Relaxed point defects in Zr7O11N2 (P1)

Each is one defect in a periodic cell, named by the atoms that it adds and removes. Nearby atoms may have rearranged, and its site needn't be the most stable one. Unless it was free, the lattice is the bulk crystal's, which may come from another functional.

F in place of one N atom (FN7O44Zr28, charge -2), loosely relaxed in r2SCAN:
80
Lattice="5.6535 -1.7176 -7.5088 5.6558 -7.7042 0.0214 -10.5047 -7.7318 -0.0679" pbc="T T T"
Zr 0.579 -11.742 -7.266
Zr 3.001 -3.891 -7.253
O -0.514 -8.194 -7.165
O 7.604 -8.248 -7.024
O 6.878 -5.77 -6.963
O 4.389 -13.243 -6.844
O 4.822 -10.651 -6.681
O -3.246 -8.193 -6.702
O 1.665 -13.42 -6.568
O -3.246 -10.772 -6.569
O 4.835 -8.05 -6.62
O 4.287 -5.538 -6.375
Zr 0.567 -6.723 -6.267
O -0.258 -15.856 -6.151
Zr -1.835 -14.358 -6.187
O 2.33 -10.901 -6.073
O 4.612 -2.944 -6.055
O 2.22 -8.255 -6.037
Zr -1.74 -9.383 -5.713
O -0.155 -10.779 -5.567
Zr 6.302 -9.351 -5.648
Zr 5.961 -4.475 -5.552
O 2.202 -2.963 -5.563
Zr 1.298 -14.791 -5.073
Zr 3.956 -11.928 -5.066
Zr 3.778 -7.034 -5.047
O 2.118 -5.859 -4.987
O -0.353 -13.539 -4.916
O -2.848 -13.183 -4.636
Zr 1.345 -9.735 -4.56
O -0.344 -5.791 -4.638
O -0.174 -8.337 -4.534
O 7.843 -8.192 -4.463
Zr 3.858 -1.882 -4.419
O 5.656 -10.885 -4.28
O -2.748 -8.154 -4.229
O -2.255 -10.605 -4.089
O 5.169 -8.364 -4.075
O -3.014 -5.613 -4.058
O 5.143 -5.774 -3.952
O -4.98 -10.958 -3.837
O 3.075 -10.575 -3.626
Zr -1.168 -12.313 -3.471
N -5.311 -8.339 -3.473
F 2.414 -8.077 -3.464
Zr 1.148 -4.848 -3.457
Zr -1.347 -6.873 -3.099
Zr 6.805 -6.893 -3.114
O 0.577 -10.761 -2.892
Zr -3.599 -9.535 -2.799
O 3.107 -2.907 -2.775
Zr 4.925 -9.774 -2.42
O -5.127 -5.583 -2.352
O 2.932 -5.579 -2.436
Zr -5.928 -12.112 -2.276
Zr -3.442 -4.407 -2.286
N -2.061 -13.893 -2.192
N 0.394 -6.326 -2.066
O 0.716 -3.561 -1.896
O -1.604 -8.629 -1.786
O 1.033 -0.858 -1.828
O -1.73 -11.326 -1.735
Zr -5.907 -7.325 -1.65
O -4.225 -11.097 -1.465
O -4.667 -13.701 -1.431
Zr 2.206 -7.189 -1.385
O -2.348 -6.049 -1.304
O -1.875 -3.399 -1.274
N 3.937 -8.384 -1.105
N -4.171 -8.467 -0.966
Zr -0.242 -10.271 -0.805
Zr 2.146 -2.507 -0.758
O 1.336 -8.902 -0.685
Zr -0.498 -4.872 -0.695
Zr -2.868 -12.578 -0.581
O -6.805 -8.874 -0.573
N -6.681 -11.534 -0.273
N -4.273 -3.787 -0.232
Zr -2.453 -7.782 -0.029
Zr 0.014 -0.108 -0.023

F in place of one N atom (FN7O44Zr28, charge -4), loosely relaxed in r2SCAN:
80
Lattice="5.6535 -1.7176 -7.5088 5.6558 -7.7042 0.0214 -10.5047 -7.7318 -0.0679" pbc="T T T"
Zr 3.206 -9.52 -7.527
Zr 0.568 -11.763 -7.263
O -0.541 -8.182 -7.165
Zr 2.995 -3.884 -7.226
O 7.606 -8.262 -7.024
O 6.895 -5.754 -7.038
O 4.378 -13.246 -6.807
O 4.846 -10.66 -6.681
O -3.251 -8.21 -6.689
O 4.766 -8.113 -6.693
O 1.65 -13.444 -6.576
O -3.231 -10.798 -6.548
O 4.276 -5.549 -6.409
Zr -1.907 -14.375 -6.151
Zr 0.58 -6.736 -6.249
O -0.266 -15.876 -6.142
O 2.344 -10.916 -6.066
O 2.202 -8.267 -6.033
O 4.637 -3.001 -6.049
Zr -1.758 -9.392 -5.689
O -0.146 -10.753 -5.589
Zr 6.312 -9.187 -5.591
O 2.207 -2.907 -5.596
Zr 5.955 -4.588 -5.536
Zr 1.27 -14.797 -5.077
Zr 3.997 -11.908 -5.058
Zr 3.846 -7.044 -5.059
O 2.146 -5.844 -4.975
O -0.364 -13.537 -4.912
O -2.834 -13.12 -4.604
Zr 1.35 -9.732 -4.56
O -0.323 -5.782 -4.623
O -0.179 -8.335 -4.523
O 7.951 -8.223 -4.367
Zr 3.875 -1.928 -4.43
O 5.67 -10.865 -4.26
O -2.76 -8.144 -4.224
O -3.012 -5.603 -4.075
O -2.215 -10.578 -4.048
O 5.08 -8.392 -3.972
O -4.95 -10.936 -3.82
O 5.006 -5.672 -3.847
O 3.071 -10.573 -3.625
N -5.315 -8.335 -3.467
F 2.395 -8.075 -3.455
Zr -1.165 -12.327 -3.438
Zr 1.178 -4.842 -3.449
Zr 6.733 -6.903 -3.224
Zr -1.352 -6.865 -3.099
O 0.573 -10.787 -2.912
Zr -3.621 -9.521 -2.793
O 3.09 -2.952 -2.8
Zr 4.921 -9.791 -2.388
O -5.121 -5.599 -2.353
O 2.893 -5.557 -2.352
Zr -3.442 -4.415 -2.296
N -2.074 -13.9 -2.206
Zr -5.919 -12.114 -2.246
N 0.384 -6.335 -2.067
O 0.703 -3.573 -1.896
O -1.604 -8.637 -1.777
O 1.03 -0.861 -1.829
O -1.707 -11.349 -1.7
Zr -5.945 -7.331 -1.661
O -4.207 -11.101 -1.454
O -4.668 -13.709 -1.422
Zr 2.201 -7.206 -1.386
O -2.378 -6.066 -1.324
O -1.906 -3.404 -1.27
N 3.939 -8.384 -1.072
N -4.184 -8.472 -0.962
Zr -0.243 -10.274 -0.774
O 1.356 -8.957 -0.775
Zr 2.136 -2.506 -0.763
Zr -0.522 -4.884 -0.715
Zr -2.866 -12.622 -0.592
O -6.8 -8.893 -0.598
N -6.683 -11.532 -0.237
N -4.291 -3.814 -0.22
Zr 0.03 -0.136 -0.018

F in place of one N atom (FN7O44Zr28, charge -3, atomic moments summing to 0.8 μB), loosely relaxed in r2SCAN:
80
Lattice="5.6535 -1.7176 -7.5088 5.6558 -7.7042 0.0214 -10.5047 -7.7318 -0.0679" pbc="T T T"
Zr 0.57 -11.744 -7.27
Zr 3.006 -3.87 -7.262
O -0.523 -8.193 -7.166
O 7.592 -8.256 -7.016
O 6.876 -5.767 -6.979
O 4.376 -13.242 -6.84
O 4.838 -10.648 -6.678
O -3.246 -8.182 -6.696
O 1.649 -13.424 -6.574
O -3.235 -10.761 -6.566
O 4.816 -8.051 -6.623
O 4.286 -5.522 -6.37
Zr 0.563 -6.721 -6.264
O -0.261 -15.848 -6.154
Zr -1.847 -14.358 -6.196
O 2.331 -10.902 -6.073
O 4.618 -2.929 -6.055
O 2.202 -8.258 -6.046
Zr -1.74 -9.376 -5.708
O -0.158 -10.774 -5.577
Zr 6.298 -9.325 -5.632
Zr 5.955 -4.474 -5.563
O 2.198 -2.95 -5.558
Zr 1.292 -14.789 -5.067
Zr 3.96 -11.926 -5.056
Zr 3.772 -7.031 -5.052
O 2.113 -5.855 -4.988
O -0.361 -13.535 -4.92
O -2.858 -13.178 -4.64
Zr 1.345 -9.737 -4.56
O -0.35 -5.793 -4.634
O -0.18 -8.341 -4.525
O 7.861 -8.174 -4.444
Zr 3.849 -1.884 -4.425
O 5.647 -10.887 -4.275
O -2.752 -8.158 -4.226
O -2.257 -10.606 -4.088
O 5.166 -8.354 -4.064
O -3.023 -5.622 -4.06
O 5.13 -5.759 -3.944
O -4.983 -10.95 -3.838
O 3.065 -10.575 -3.621
Zr -1.169 -12.315 -3.466
N -5.316 -8.335 -3.471
F 2.404 -8.074 -3.47
Zr 1.139 -4.862 -3.445
Zr -1.349 -6.863 -3.095
Zr 6.803 -6.884 -3.115
O 0.561 -10.775 -2.908
Zr -3.609 -9.531 -2.8
O 3.102 -2.904 -2.776
Zr 4.916 -9.76 -2.402
O 2.922 -5.563 -2.427
O 0.523 -13.29 -2.339
Zr -5.934 -12.112 -2.28
Zr -3.437 -4.41 -2.28
N -2.063 -13.888 -2.191
N 0.393 -6.338 -2.059
O 0.709 -3.553 -1.901
O -1.606 -8.632 -1.794
O 1.061 -0.847 -1.825
O -1.729 -11.325 -1.733
Zr -5.911 -7.324 -1.652
O -4.224 -11.097 -1.467
O -4.666 -13.699 -1.424
Zr 2.201 -7.196 -1.381
O -2.375 -6.07 -1.312
O -1.887 -3.393 -1.265
N 3.946 -8.346 -1.104
N -4.176 -8.468 -0.97
Zr -0.241 -10.271 -0.795
Zr 2.131 -2.497 -0.758
O 1.343 -8.929 -0.73
Zr -0.517 -4.881 -0.708
Zr -2.866 -12.573 -0.582
O -6.798 -8.879 -0.588
N -6.682 -11.534 -0.272
N -4.287 -3.81 -0.24
Zr -2.45 -7.787 -0.027
Zr 0.014 -0.106 -0.033

F in place of one N atom (FN7O44Zr28, charge -1, atomic moments summing to 0.7 μB), loosely relaxed in r2SCAN:
80
Lattice="5.6535 -1.7176 -7.5088 5.6558 -7.7042 0.0214 -10.5047 -7.7318 -0.0679" pbc="T T T"
Zr 0.597 -11.741 -7.259
O -0.527 -8.183 -7.173
Zr 2.942 -3.909 -7.239
O 7.587 -8.222 -7.034
O 6.876 -5.709 -6.98
O 4.386 -13.239 -6.847
O 4.814 -10.649 -6.68
O -3.253 -8.195 -6.691
O 1.675 -13.42 -6.562
O -3.294 -10.79 -6.632
O 4.828 -8.05 -6.619
O 4.332 -5.522 -6.359
Zr 0.563 -6.723 -6.265
O -0.267 -15.863 -6.152
Zr -1.844 -14.361 -6.184
O 2.327 -10.894 -6.064
O 4.634 -2.977 -6.087
O 2.216 -8.24 -6.035
Zr -1.748 -9.388 -5.717
Zr 6.297 -9.341 -5.657
O -0.16 -10.776 -5.57
O 2.211 -2.944 -5.561
Zr 5.981 -4.481 -5.492
Zr 1.303 -14.785 -5.059
Zr 3.96 -11.93 -5.069
Zr 3.773 -7.019 -5.05
O 2.127 -5.827 -4.993
O -0.355 -13.544 -4.924
O -2.842 -13.2 -4.635
Zr 1.336 -9.731 -4.557
O -0.329 -5.78 -4.635
O -0.186 -8.334 -4.545
O 7.843 -8.197 -4.463
Zr 3.868 -1.895 -4.441
O 5.662 -10.877 -4.287
O -2.745 -8.159 -4.223
O -2.287 -10.629 -4.122
O 5.155 -8.363 -4.084
O -2.999 -5.613 -4.053
O 5.162 -5.783 -3.929
O -4.992 -10.962 -3.833
O 3.079 -10.572 -3.618
Zr -1.163 -12.316 -3.474
N -5.313 -8.348 -3.475
F 2.41 -8.074 -3.464
Zr 1.159 -4.826 -3.447
Zr -1.34 -6.879 -3.111
Zr 6.815 -6.919 -3.099
O 0.578 -10.758 -2.893
Zr -3.596 -9.533 -2.796
O 3.095 -2.928 -2.785
Zr 4.883 -9.79 -2.471
O 2.937 -5.583 -2.429
O 0.539 -13.287 -2.345
Zr -5.913 -12.128 -2.272
Zr -3.432 -4.405 -2.272
N -2.06 -13.897 -2.189
N 0.406 -6.321 -2.068
O 0.681 -3.524 -1.864
O -1.6 -8.628 -1.787
O 0.992 -0.879 -1.81
O -1.732 -11.321 -1.748
Zr -5.897 -7.318 -1.652
O -4.219 -11.104 -1.464
O -4.675 -13.714 -1.413
Zr 2.217 -7.195 -1.387
O -2.338 -6.049 -1.308
O -1.85 -3.393 -1.237
N 3.932 -8.426 -1.084
N -4.167 -8.47 -0.966
Zr -0.254 -10.262 -0.812
Zr 2.214 -2.528 -0.786
O 1.319 -8.891 -0.668
Zr -0.495 -4.907 -0.7
Zr -2.848 -12.575 -0.57
O -6.796 -8.874 -0.576
N -6.672 -11.538 -0.275
N -4.274 -3.781 -0.234
Zr -2.456 -7.778 -0.024
Zr 0.004 -0.059 -0.021

F in place of one N atom (FN7O44Zr28, charge +1, atomic moments summing to 0.7 μB), relaxed in r2SCAN:
80
Lattice="5.6535 -1.7176 -7.5088 5.6558 -7.7042 0.0214 -10.5047 -7.7318 -0.0679" pbc="T T T"
Zr -4.796 -9.418 -7.489
Zr 3.384 -9.368 -7.411
O -0.374 -8.21 -7.185
Zr 2.988 -3.926 -7.217
O 7.619 -8.34 -7.022
O 6.83 -5.733 -6.956
O 4.408 -13.259 -6.94
Zr 0.383 -12.141 -6.869
O -3.039 -8.325 -6.948
O 4.935 -10.686 -6.751
O -3.4 -10.873 -6.668
O 4.881 -8.044 -6.626
O 4.328 -5.482 -6.401
O 1.8 -13.574 -6.328
O 2.321 -10.887 -6.296
Zr -1.93 -14.479 -6.183
Zr 0.581 -6.667 -6.212
O 2.156 -8.171 -6.144
O -0.133 -15.812 -5.967
O 4.64 -2.977 -6.033
Zr -1.7 -9.374 -5.791
Zr 6.344 -9.375 -5.632
O -0.112 -10.695 -5.515
O 2.133 -3.103 -5.482
Zr 5.944 -4.54 -5.411
Zr 3.919 -11.917 -5.258
O -0.385 -13.296 -5.142
O 2.142 -5.841 -4.964
Zr 3.732 -7.142 -4.944
O -2.869 -13.286 -4.616
Zr 1.503 -9.626 -4.631
Zr -4.463 -6.923 -4.558
O -0.305 -5.619 -4.605
O -0.197 -8.265 -4.545
O 7.957 -8.219 -4.428
Zr 3.918 -1.874 -4.39
O -2.817 -8.232 -4.26
O 5.447 -10.85 -4.223
O -2.332 -10.676 -4.231
O 5.424 -8.282 -4.071
O 5.124 -5.797 -3.876
O -2.745 -5.691 -3.912
O -4.9 -11.02 -3.742
O 2.89 -10.904 -3.683
Zr -1.195 -12.28 -3.49
Zr 1.282 -4.656 -3.488
N 2.725 -8.288 -3.416
N -5.327 -8.445 -3.284
Zr -1.242 -6.993 -3.157
Zr 6.805 -6.934 -3.038
O 0.461 -10.876 -2.848
Zr -3.445 -9.711 -2.811
Zr 4.344 -9.549 -2.767
O 3.067 -2.953 -2.792
O -5.046 -5.826 -2.745
O 2.924 -5.53 -2.386
N -1.993 -13.804 -2.172
Zr -5.921 -12.118 -2.213
Zr -3.544 -4.47 -2.19
N 0.378 -6.151 -2.129
O -1.959 -11.187 -1.832
O -1.63 -8.613 -1.782
O 0.631 -3.465 -1.844
Zr -6.088 -7.325 -1.57
Zr 2.228 -7.296 -1.579
O 1.091 -0.757 -1.646
O -4.64 -13.62 -1.386
O -1.869 -3.394 -1.391
O -2.231 -5.998 -1.336
O -4.349 -10.883 -1.215
N 4 -8.424 -0.964
F -4.044 -8.073 -1.05
Zr -0.253 -10.272 -0.907
O 1.366 -8.98 -0.769
Zr 2.159 -2.524 -0.806
Zr -0.456 -4.811 -0.659
Zr -2.897 -12.525 -0.515
O -6.707 -8.951 -0.482
N -6.769 -11.639 -0.257
N -4.293 -3.851 -0.281

F in place of one N atom (FN7O44Zr28, charge +2), relaxed in HSE06:
80
Lattice="5.6535 -1.7176 -7.5088 5.6558 -7.7042 0.0214 -10.5047 -7.7318 -0.0679" pbc="T T T"
Zr -4.851 -9.449 -7.558
Zr 3.349 -9.371 -7.458
O -0.471 -8.239 -7.16
Zr 2.992 -3.949 -7.214
O 7.577 -8.256 -7.073
O 4.447 -13.341 -7.02
Zr 0.348 -12.085 -6.889
O 6.846 -5.668 -6.922
O -3.357 -10.79 -6.733
O 4.763 -10.745 -6.658
O -3.259 -8.14 -6.686
O 4.808 -8.12 -6.62
O 4.352 -5.495 -6.366
O 1.999 -13.305 -6.323
Zr -1.937 -14.489 -6.189
O 2.245 -10.739 -6.231
Zr 0.57 -6.683 -6.21
O -0.215 -15.854 -6.075
O 2.202 -8.164 -6.101
O 4.701 -2.986 -6.032
Zr -1.72 -9.41 -5.812
Zr 6.334 -9.462 -5.67
O 2.227 -3.071 -5.486
Zr 3.603 -12.181 -5.409
O -0.191 -10.756 -5.444
Zr 5.998 -4.5 -5.392
O -0.263 -13.38 -5.146
Zr -4.351 -7.168 -4.928
Zr 3.71 -7.077 -4.933
O 2.081 -5.841 -4.948
O -2.805 -13.309 -4.611
O -0.414 -5.59 -4.637
Zr 1.448 -9.623 -4.528
O -0.169 -8.251 -4.541
O 7.937 -8.236 -4.451
Zr 3.902 -1.897 -4.396
O -2.411 -10.75 -4.262
O 5.626 -10.755 -4.161
O -2.726 -8.313 -4.228
O 5.356 -8.267 -4.162
O -2.877 -5.793 -3.903
O 5.172 -5.777 -3.884
O 2.993 -10.953 -3.761
O -4.953 -11.007 -3.719
Zr -1.169 -12.334 -3.516
Zr 1.197 -4.645 -3.503
N -5.28 -8.368 -3.402
N 2.768 -8.343 -3.429
Zr -1.27 -6.998 -3.151
Zr 6.789 -6.979 -3.101
O 0.563 -10.726 -2.829
Zr -3.448 -9.749 -2.839
Zr 4.424 -9.574 -2.757
O 3.088 -2.921 -2.757
O 0.482 -13.322 -2.461
O 2.931 -5.552 -2.398
N -2.049 -13.867 -2.155
Zr -5.94 -12.134 -2.209
N 0.355 -6.17 -2.151
Zr -3.518 -4.456 -2.206
O -1.901 -11.213 -1.879
O -1.648 -8.614 -1.756
O 0.672 -3.538 -1.789
O 0.949 -0.821 -1.723
Zr -6.048 -7.286 -1.628
Zr 2.207 -7.297 -1.579
O -4.636 -13.637 -1.39
O -1.83 -3.403 -1.382
O -2.223 -5.991 -1.347
O -4.315 -10.921 -1.218
F -4.063 -8.086 -1.074
Zr -0.217 -10.265 -0.876
N 3.947 -8.447 -0.95
Zr 2.182 -2.528 -0.815
Zr -2.886 -12.541 -0.61
O 1.287 -8.879 -0.579
Zr -0.43 -4.843 -0.625
O -6.67 -8.945 -0.492
N -4.255 -3.801 -0.253
N -6.753 -11.614 -0.243

F in place of one N atom (FN7O44Zr28), relaxed in HSE06:
80
Lattice="5.6535 -1.7176 -7.5088 5.6558 -7.7042 0.0214 -10.5047 -7.7318 -0.0679" pbc="T T T"
Zr -4.787 -9.435 -7.495
Zr 3.397 -9.372 -7.368
O -0.386 -8.194 -7.199
Zr 2.992 -3.908 -7.238
O 7.611 -8.343 -7.011
O 4.399 -13.251 -6.934
Zr 0.382 -12.144 -6.866
O -3.032 -8.337 -6.935
O 6.827 -5.733 -6.939
O 4.982 -10.702 -6.773
O -3.407 -10.893 -6.669
O 4.905 -8.026 -6.642
O 2.314 -10.932 -6.352
O 4.321 -5.479 -6.413
O 1.765 -13.599 -6.338
Zr -1.946 -14.488 -6.177
O 2.141 -8.142 -6.185
Zr 0.566 -6.65 -6.204
O -0.136 -15.816 -5.961
O 4.64 -2.976 -6.035
Zr -1.676 -9.356 -5.768
Zr 6.283 -9.378 -5.602
O -0.089 -10.675 -5.531
O 2.126 -3.08 -5.513
Zr 5.928 -4.553 -5.408
Zr 3.932 -11.841 -5.259
O -0.392 -13.29 -5.134
Zr 3.722 -7.189 -4.956
O 2.132 -5.863 -4.951
Zr 1.57 -9.608 -4.683
O -2.875 -13.284 -4.603
O -0.206 -8.237 -4.57
Zr -4.465 -6.92 -4.553
O -0.316 -5.59 -4.602
O 7.956 -8.213 -4.418
Zr 3.908 -1.869 -4.399
O 5.482 -10.851 -4.191
O -2.31 -10.664 -4.22
O -2.823 -8.238 -4.246
O 5.432 -8.251 -4.025
O 5.118 -5.791 -3.877
O -2.753 -5.7 -3.913
O -4.897 -11.02 -3.745
O 2.842 -10.943 -3.675
Zr -1.195 -12.282 -3.472
Zr 1.279 -4.685 -3.478
N 2.664 -8.265 -3.411
N -5.328 -8.448 -3.29
Zr -1.247 -6.985 -3.156
Zr 6.812 -6.926 -3.026
O 0.438 -10.929 -2.825
Zr -3.449 -9.712 -2.809
Zr 4.272 -9.551 -2.848
O 3.082 -2.955 -2.795
O -5.045 -5.846 -2.74
O 2.929 -5.53 -2.368
N -1.979 -13.802 -2.163
Zr -5.924 -12.116 -2.214
Zr -3.55 -4.49 -2.173
N 0.373 -6.152 -2.132
O -1.975 -11.188 -1.824
O -1.622 -8.611 -1.78
O 0.667 -3.491 -1.823
Zr -6.083 -7.333 -1.568
Zr 2.236 -7.293 -1.564
O 1.149 -0.735 -1.62
O -4.627 -13.614 -1.391
O -1.87 -3.386 -1.41
O -2.211 -5.99 -1.336
O -4.361 -10.886 -1.218
F -4.024 -8.049 -1.063
N 4.013 -8.419 -0.987
Zr -0.251 -10.281 -0.917
O 1.388 -9.005 -0.815
Zr 2.166 -2.526 -0.795
Zr -0.458 -4.802 -0.661
Zr -2.89 -12.531 -0.498
O -6.682 -8.967 -0.488
N -4.296 -3.85 -0.275
N -6.776 -11.643 -0.247

F in place of one N atom (FN7O44Zr28, charge +1, atomic moments summing to 0.6 μB), relaxed in HSE06:
80
Lattice="5.6535 -1.7176 -7.5088 5.6558 -7.7042 0.0214 -10.5047 -7.7318 -0.0679" pbc="T T T"
Zr -4.792 -9.425 -7.491
Zr 3.381 -9.367 -7.405
O -0.383 -8.2 -7.191
Zr 2.995 -3.918 -7.225
O 7.613 -8.332 -7.026
O 6.833 -5.724 -6.951
O 4.409 -13.252 -6.933
Zr 0.384 -12.141 -6.875
O -3.04 -8.328 -6.944
O 4.934 -10.682 -6.753
O -3.402 -10.877 -6.676
O 4.871 -8.044 -6.623
O 4.334 -5.477 -6.403
O 1.793 -13.567 -6.333
O 2.328 -10.884 -6.282
Zr -1.933 -14.477 -6.183
Zr 0.582 -6.666 -6.213
O 2.159 -8.17 -6.135
O -0.133 -15.81 -5.961
O 4.646 -2.973 -6.031
Zr -1.696 -9.369 -5.786
Zr 6.34 -9.375 -5.631
O -0.107 -10.685 -5.532
O 2.137 -3.087 -5.499
Zr 5.945 -4.539 -5.41
Zr 3.927 -11.911 -5.256
O -0.386 -13.29 -5.145
O 2.137 -5.848 -4.96
Zr 3.727 -7.143 -4.939
O -2.866 -13.285 -4.612
Zr 1.505 -9.627 -4.629
Zr -4.466 -6.918 -4.559
O -0.309 -5.622 -4.605
O -0.2 -8.263 -4.547
O 7.952 -8.22 -4.434
Zr 3.919 -1.871 -4.391
O -2.821 -8.234 -4.255
O 5.449 -10.855 -4.227
O -2.327 -10.671 -4.227
O 5.419 -8.283 -4.07
O 5.13 -5.8 -3.88
O -2.744 -5.69 -3.91
O -4.907 -11.022 -3.742
O 2.889 -10.908 -3.685
Zr -1.203 -12.288 -3.483
Zr 1.269 -4.678 -3.478
N 2.723 -8.289 -3.416
N -5.321 -8.442 -3.29
Zr -1.247 -6.996 -3.155
Zr 6.808 -6.938 -3.039
O 0.465 -10.884 -2.844
Zr -3.453 -9.713 -2.818
Zr 4.331 -9.548 -2.777
O 3.075 -2.953 -2.791
O 0.608 -13.53 -2.725
O 2.926 -5.535 -2.382
N -1.99 -13.814 -2.174
Zr -5.926 -12.118 -2.211
Zr -3.543 -4.471 -2.19
N 0.373 -6.157 -2.13
O -1.951 -11.197 -1.829
O -1.639 -8.611 -1.778
O 0.644 -3.484 -1.837
Zr -6.082 -7.323 -1.571
Zr 2.231 -7.299 -1.575
O 1.084 -0.757 -1.645
O -4.631 -13.615 -1.393
O -1.868 -3.392 -1.393
O -2.22 -5.993 -1.336
O -4.348 -10.885 -1.218
N 3.997 -8.427 -0.967
F -4.042 -8.068 -1.044
Zr -0.249 -10.275 -0.904
O 1.372 -8.985 -0.773
Zr 2.164 -2.524 -0.807
Zr -0.455 -4.812 -0.653
Zr -2.896 -12.53 -0.511
O -6.702 -8.953 -0.495
N -6.769 -11.633 -0.253
N -4.297 -3.852 -0.285

Ta in place of one Zr atom (N8O44TaZr27, charge -1), loosely relaxed in r2SCAN:
80
Lattice="5.6535 -1.7176 -7.5088 5.6558 -7.7042 0.0214 -10.5047 -7.7318 -0.0679" pbc="T T T"
Zr -4.839 -9.425 -7.553
Zr 0.6 -11.725 -7.226
O -0.506 -8.164 -7.167
Zr 2.94 -3.923 -7.192
O 7.628 -8.264 -7.101
O 6.862 -5.697 -6.962
O 4.408 -13.242 -6.887
O -3.406 -10.822 -6.706
O 4.837 -10.666 -6.721
O -3.236 -8.188 -6.683
O 4.796 -8.072 -6.648
O 1.719 -13.388 -6.527
O 4.344 -5.505 -6.374
Zr 0.591 -6.71 -6.254
Zr -1.87 -14.407 -6.215
O -0.23 -15.858 -6.143
O 2.361 -10.835 -6.058
O 2.187 -8.206 -6.078
O 4.652 -2.995 -6.085
Zr 6.343 -9.338 -5.766
Zr -1.706 -9.407 -5.728
O -0.133 -10.77 -5.545
O 2.196 -2.99 -5.517
Zr 5.964 -4.511 -5.433
Zr 3.97 -11.954 -5.127
Zr 1.324 -14.766 -5.026
Zr 3.727 -7.079 -5.013
O -0.364 -13.562 -4.926
O 2.141 -5.809 -4.936
O -2.859 -13.239 -4.632
O -0.322 -5.783 -4.645
Zr 1.412 -9.661 -4.5
O -0.189 -8.331 -4.533
O 7.914 -8.194 -4.476
Zr 3.885 -1.895 -4.435
O 5.558 -10.867 -4.279
O -2.313 -10.667 -4.179
O 5.322 -8.32 -4.192
O -2.738 -8.187 -4.218
O -2.955 -5.651 -4.024
O 5.127 -5.79 -3.87
O -4.988 -10.976 -3.81
O 3.042 -10.76 -3.637
Zr -1.171 -12.33 -3.495
N -5.304 -8.355 -3.463
Zr 1.104 -4.75 -3.417
N 2.717 -8.217 -3.343
Zr -1.311 -6.907 -3.121
Zr 6.82 -6.948 -3.094
O 0.584 -10.737 -2.865
Zr -3.585 -9.542 -2.787
O 3.107 -2.923 -2.768
Zr 4.473 -9.474 -2.642
O 0.53 -13.286 -2.352
N -2.062 -13.905 -2.181
Zr -5.904 -12.13 -2.232
O 2.914 -5.576 -2.227
Zr -3.437 -4.431 -2.238
N 0.443 -6.419 -2.033
O -1.749 -11.304 -1.779
O -1.616 -8.639 -1.797
O 0.679 -3.53 -1.822
O 0.827 -0.874 -1.767
Zr -5.892 -7.323 -1.629
Ta 2.219 -7.307 -1.643
O -4.661 -13.7 -1.38
O -4.221 -11.109 -1.44
O -2.334 -6.036 -1.312
O -1.825 -3.295 -1.3
N -4.174 -8.476 -0.959
Zr -0.239 -10.258 -0.857
N 3.9 -8.349 -0.94
Zr 2.21 -2.555 -0.799
O 1.329 -8.849 -0.673
Zr -0.494 -4.881 -0.718
Zr -2.83 -12.557 -0.57
O -6.839 -8.83 -0.52
N -6.666 -11.504 -0.249
N -4.249 -3.76 -0.228
Zr -2.435 -7.768 -0.029

Ta in place of one Zr atom (N8O44TaZr27, charge -3), loosely relaxed in r2SCAN:
80
Lattice="5.6535 -1.7176 -7.5088 5.6558 -7.7042 0.0214 -10.5047 -7.7318 -0.0679" pbc="T T T"
Zr 3.213 -9.509 -7.525
Zr 5.679 -1.805 -7.484
Zr 0.561 -11.744 -7.235
O -0.557 -8.181 -7.163
Zr 3.061 -3.885 -7.218
O 7.587 -8.3 -7.058
O 6.846 -5.77 -6.97
O 4.372 -13.245 -6.829
O 4.868 -10.667 -6.698
O -3.249 -8.191 -6.653
O -3.242 -10.797 -6.566
O 4.768 -8.077 -6.597
O 1.662 -13.415 -6.537
O 4.278 -5.526 -6.364
Zr 0.578 -6.719 -6.255
Zr -1.879 -14.44 -6.234
O -0.243 -15.86 -6.136
O 2.153 -8.222 -6.112
O 2.365 -10.867 -6.049
O 4.632 -2.935 -5.996
Zr 6.343 -9.316 -5.708
O -0.17 -10.74 -5.599
Zr -1.746 -9.377 -5.643
O 2.193 -2.978 -5.574
Zr 5.935 -4.508 -5.52
Zr 3.992 -11.933 -5.067
Zr 1.276 -14.783 -5.034
Zr 3.703 -7.107 -4.961
O 2.129 -5.803 -4.954
O -0.385 -13.552 -4.933
O -2.882 -13.227 -4.64
O -0.309 -5.785 -4.62
Zr 1.416 -9.671 -4.498
O -0.217 -8.329 -4.502
O 7.887 -8.196 -4.456
Zr 3.834 -1.911 -4.38
O 5.637 -10.881 -4.256
O -2.779 -8.172 -4.176
O -2.285 -10.638 -4.068
O 5.291 -8.341 -4.09
O -2.96 -5.646 -4.045
O 5.098 -5.784 -3.908
O -5.008 -10.98 -3.776
O 3.072 -10.714 -3.617
Zr -1.186 -12.35 -3.472
N -5.34 -8.363 -3.45
N 2.524 -8.154 -3.441
Zr 1.16 -4.799 -3.41
Zr -1.313 -6.895 -3.095
Zr 6.784 -6.903 -3.115
O 0.569 -10.783 -2.898
Zr -3.632 -9.546 -2.769
O 3.001 -3.041 -2.824
O 0.531 -13.322 -2.386
Zr 4.842 -9.679 -2.42
O 2.914 -5.63 -2.251
Zr -3.453 -4.429 -2.28
N -2.067 -13.902 -2.185
Zr -5.935 -12.149 -2.217
N 0.43 -6.368 -1.995
O 0.616 -3.522 -1.859
O -1.613 -8.651 -1.769
O 1.007 -0.86 -1.806
O -1.71 -11.355 -1.722
Ta 2.213 -7.409 -1.718
Zr -5.919 -7.333 -1.621
O -4.654 -13.71 -1.403
O -4.216 -11.119 -1.43
O -2.353 -6.063 -1.303
O -1.901 -3.377 -1.29
N 3.923 -8.28 -1.004
N -4.181 -8.476 -0.947
Zr -0.235 -10.284 -0.815
O 1.361 -8.916 -0.768
Zr 2.108 -2.528 -0.752
O -6.814 -8.928 -0.675
Zr -0.531 -4.905 -0.693
Zr -2.846 -12.584 -0.548
N -6.694 -11.533 -0.259
N -4.289 -3.804 -0.234
